Relaxed surfaces of WV2C3 (Immm)

Miller indices refer to the conventional cell with roughly a = 3.0 Å, b = 9.0 Å, c = 4.2 Å. A slab's termination, or an adsorbate's site, needn't be the most stable one. Unless it was free, the lattice is the bulk crystal's, which may come from another functional.

A (130) slab (15 C, 10 V and 5 W atoms), relaxed in r2SCAN:
30
Lattice="4.2241 0 0 -2.112 6.346 0 0 0 23.263" pbc="T T F"
C 0 2.087 7.294
C 2.112 4.247 7.324
C 2.112 0.028 7.379
V 2.112 2.089 7.544
W 0 4.252 7.535
V 0 0.022 7.56
V 2.112 0.076 9.535
W 0 2.111 9.522
C 2.112 2.115 9.531
V 2.112 4.164 9.549
C 0 4.278 9.517
C 2.112 6.307 9.482
W 0 0 11.632
C 2.112 0 11.632
V 0 4.202 11.58
C 2.112 4.206 11.597
C 0 2.14 11.666
V 2.112 2.144 11.683
C 2.112 2.067 13.746
V 0 2.182 13.714
C 0 4.231 13.732
W 2.112 4.235 13.741
V 0 6.27 13.728
C 0 0.039 13.781
W 2.112 2.094 15.728
V 0 4.257 15.719
V 2.112 6.324 15.703
C 0 2.099 15.939
C 0 6.317 15.884
C 2.112 4.259 15.969

A (001) slab (15 C, 10 V and 5 W atoms), relaxed in r2SCAN:
30
Lattice="2.9927 0 0 0 8.9709 0 0 0 23.1881" pbc="T T F"
C 1.496 1.525 7.303
C 1.496 4.485 7.296
C 1.496 7.446 7.303
W 0 0 7.511
V 0 3.007 7.512
V 0 5.964 7.512
C 0 0 9.467
V 1.496 1.549 9.5
C 0 2.954 9.48
W 1.496 4.485 9.501
C 0 6.017 9.48
V 1.496 7.422 9.5
W 0 0 11.594
C 1.496 1.531 11.594
V 0 2.95 11.594
C 1.496 4.485 11.594
V 0 6.021 11.594
C 1.496 7.44 11.594
C 0 0 13.721
V 1.496 1.549 13.688
C 0 2.954 13.709
W 1.496 4.485 13.687
C 0 6.017 13.709
V 1.496 7.422 13.688
W 0 0 15.677
V 0 3.007 15.676
V 0 5.964 15.676
C 1.496 1.525 15.885
C 1.496 4.485 15.892
C 1.496 7.446 15.885

A (150) slab (21 C, 14 V and 7 W atoms), relaxed in r2SCAN:
42
Lattice="4.2241 0 0 -2.112 8.7233 0 0 0 25.0737" pbc="T T F"
C 0 5.805 7.316
V 2.112 5.932 7.576
C 2.112 7.809 7.864
W 0 7.794 8.11
C 2.112 1.11 8.403
V 0 1.013 8.636
C 0 3.005 8.848
V 2.112 2.915 9.086
W 0 4.949 9.263
C 2.112 5.138 9.35
C 0 7.21 9.98
V 2.112 7.234 10.034
C 0 0.509 10.475
V 2.112 0.518 10.551
C 2.112 2.575 11.024
W 0 2.606 11.056
V 2.112 4.679 11.374
C 0 4.639 11.495
V 0 6.606 11.895
C 2.112 6.649 11.956
W 0 0 12.537
C 2.112 0 12.537
C 0 2.074 13.118
V 2.112 2.117 13.179
C 2.112 4.085 13.579
V 0 4.044 13.7
C 0 6.149 14.05
W 2.112 6.117 14.018
V 0 8.205 14.523
C 2.112 8.215 14.599
V 0 1.49 15.039
C 2.112 1.513 15.094
C 0 3.586 15.723
W 2.112 3.774 15.811
V 0 5.809 15.988
C 2.112 5.719 16.226
V 2.112 7.711 16.438
C 0 7.613 16.671
W 2.112 0.93 16.963
C 0 0.914 17.21
V 0 2.791 17.498
C 2.112 2.919 17.757
